Relaxed surfaces of AsRhHf (P63mc)

Miller indices refer to the conventional cell with roughly a = 4.2 Å, c = 20.8 Å. A slab's termination, or an adsorbate's site, needn't be the most stable one. Unless it was free, the lattice is the bulk crystal's, which may come from another functional.

A (0001) slab (6 As, 6 Hf and 6 Rh atoms), relaxed in r2SCAN with the first 10 atoms held:
18
Lattice="4.2517 0 0 -2.1259 3.6821 0 0 0 34.219" pbc="T T F"
Rh 0 2.455 11.843
Hf 0 0 12.727
As 0 2.455 14.478
Rh 0 0 15.322
Hf 2.126 1.227 16.322
As 0 0 17.897
Rh 0 2.455 18.761
Hf 2.126 1.227 19.629
As 0 2.455 21.358
Rh 2.126 1.227 22.239
As 0 0 7.752
Rh 2.126 1.227 8.376
Hf 0 2.455 9.214
As 2.126 1.227 10.966
Hf 0 0 23.136
As 2.126 1.227 24.87
Rh 0 0 25.766
Hf 0 2.455 26.606

A (10-13) slab (24 As, 24 Hf and 24 Rh atoms), relaxed in r2SCAN with the first 30 atoms held:
72
Lattice="4.2517 0 0 2.1259 23.5452 0 0 0 28.6894" pbc="T T F"
Hf 4.252 15.823 11.91
Rh 4.252 10.716 11.976
Rh 2.126 18.553 11.97
As 4.252 5.729 12.107
Hf 2.126 3.763 12.452
Rh 2.126 14.364 12.524
As 2.126 9.361 12.646
As 4.252 1.558 12.67
Hf 4.252 22.981 12.933
As 4.252 13.043 13.212
As 2.126 20.846 13.188
Hf 4.252 18.744 13.462
As 2.126 16.638 13.732
Hf 2.126 6.683 14.003
Rh 2.126 1.728 14.15
Hf 4.252 10.345 14.559
Rh 4.252 5.341 14.68
Rh 4.252 21.049 14.686
Rh 2.126 8.988 15.228
Hf 2.126 14.096 15.162
Rh 4.252 16.825 15.222
As 2.126 4.001 15.358
Hf 4.252 2.035 15.704
Rh 4.252 12.636 15.776
As 4.252 7.634 15.898
As 4.252 23.376 15.922
Hf 2.126 21.254 16.185
As 4.252 19.118 16.44
As 2.126 11.315 16.464
Hf 2.126 17.016 16.713
Hf 2.126 10.062 7.563
Hf 4.252 13.754 8.06
Rh 4.252 8.722 8.27
Rh 2.126 12.365 8.678
As 2.126 7.304 8.756
Rh 4.252 20.276 8.894
Hf 2.126 17.509 8.988
Rh 4.252 15.998 9.276
As 2.126 3.362 9.361
Hf 4.252 5.609 9.365
As 4.252 11.044 9.387
Hf 4.252 1.238 9.684
As 4.252 22.734 9.792
As 2.126 14.699 9.959
Hf 2.126 20.571 10.24
As 4.252 18.404 10.497
Hf 4.252 8.405 10.788
Rh 4.252 3.415 10.945
Hf 2.126 12.068 11.294
Rh 2.126 7.004 11.401
Rh 2.126 22.875 11.431
As 4.252 14.925 16.962
Hf 4.252 4.888 17.296
Rh 2.126 23.509 17.331
Hf 2.126 8.599 17.831
Rh 2.126 3.54 17.904
Rh 2.126 19.333 17.943
Rh 4.252 7.237 18.438
Hf 4.252 12.417 18.444
Rh 2.126 15.154 18.405
As 4.252 2.244 18.629
Hf 2.126 0.42 18.793
As 2.126 5.902 18.904
Rh 2.126 10.913 18.982
As 2.126 21.72 19.205
As 4.252 9.657 19.406
Hf 4.252 19.564 19.42
As 2.126 17.38 19.75
Hf 4.252 15.213 19.939
As 2.126 13.27 20.199
Rh 4.252 21.911 20.419
Rh 4.252 17.553 20.991

A (10-10) slab (18 As, 18 Hf and 18 Rh atoms), relaxed in r2SCAN:
54
Lattice="4.2517 0 0 0 20.7931 0 0 0 27.2737" pbc="T T F"
As 2.126 3.308 7.571
Rh 2.126 0.767 7.685
Hf 0 1.75 8.692
Rh 0 4.328 8.673
As 0 6.916 8.957
Hf 0 19.294 9.117
Hf 2.126 5.221 9.84
Rh 2.126 7.815 9.912
As 2.126 10.491 10.013
Hf 2.126 15.583 10
As 2.126 20.79 10.023
Rh 2.126 18.136 10.076
As 0 3.473 11.121
Hf 0 8.915 11.094
Hf 0 12.108 11.057
Rh 0 0.797 11.156
Rh 0 14.748 11.214
As 0 17.348 11.312
Rh 2.126 4.367 12.339
As 2.126 7.011 12.318
Hf 2.126 1.771 12.369
As 2.126 13.875 12.433
Rh 2.126 11.337 12.487
Hf 2.126 19.245 12.517
Rh 0 7.85 13.534
Hf 0 5.242 13.569
As 0 10.457 13.623
As 0 0.06 13.651
Hf 0 15.639 13.705
Rh 0 18.246 13.74
Rh 2.126 0.941 14.786
As 2.126 3.479 14.841
Hf 2.126 8.848 14.757
Hf 2.126 12.168 14.905
Rh 2.126 14.763 14.935
As 2.126 17.407 14.956
As 0 6.952 15.962
Rh 0 4.351 16.06
Rh 0 11.194 16.117
Hf 0 1.712 16.217
As 0 13.87 16.153
Hf 0 19.311 16.18
Rh 2.126 7.74 17.198
As 2.126 0.095 17.261
Hf 2.126 5.186 17.274
As 2.126 10.393 17.25
Hf 2.126 15.617 17.434
Rh 2.126 18.212 17.361
Hf 0 8.898 18.157
As 0 17.312 18.316
Hf 0 12.146 18.582
Rh 0 14.725 18.6
Rh 2.126 11.164 19.588
As 2.126 13.704 19.702

A (10-12) slab (18 As, 18 Hf and 18 Rh atoms), relaxed in r2SCAN with the first 18 atoms held:
54
Lattice="4.2517 0 0 0 22.0587 0 0 0 24.8715" pbc="T T F"
As 2.126 4.531 10.971
Rh 2.126 20.008 11.244
Hf 0 2.471 11.543
Hf 0 9.797 11.534
Hf 2.126 13.5 11.543
Hf 0 17.299 11.587
As 2.126 0.397 12.111
Rh 0 4.917 12.41
Rh 2.126 8.569 12.401
Rh 0 12.257 12.405
Rh 2.126 15.946 12.41
Hf 0 20.417 12.691
As 0 7.344 13.269
As 2.126 11.016 13.268
As 0 14.741 13.285
As 2.126 18.373 13.269
Rh 0 0.818 13.562
Hf 2.126 5.45 13.901
As 0 5.332 7.741
Rh 0 21.094 7.927
Hf 2.126 3.626 8.028
Hf 2.126 11.05 8.098
Hf 0 14.728 8.072
Hf 2.126 18.59 8.424
As 0 1.603 8.498
Rh 2.126 13.464 8.903
Rh 0 17.121 8.942
Rh 2.126 6.03 8.999
Rh 0 9.873 8.985
Hf 2.126 21.711 9.233
As 2.126 8.531 9.72
As 0 12.268 9.802
As 2.126 15.938 9.821
As 0 19.617 9.863
Rh 2.126 2.101 10.094
Hf 0 6.707 10.387
As 0 3.251 14.393
Rh 0 18.806 14.634
Hf 2.126 1.163 15.048
Hf 2.126 8.535 15.022
Hf 0 12.258 15.033
Hf 2.126 16.106 15.087
As 0 21.177 15.676
Rh 2.126 3.623 15.803
Rh 0 7.204 15.809
Rh 2.126 11.016 15.848
Rh 0 14.705 15.84
Hf 2.126 19.076 16.164
As 2.126 13.534 16.448
As 0 9.741 16.473
As 2.126 6.185 16.726
As 0 17.211 16.693
Hf 0 4.56 16.922
Rh 2.126 21.505 16.908
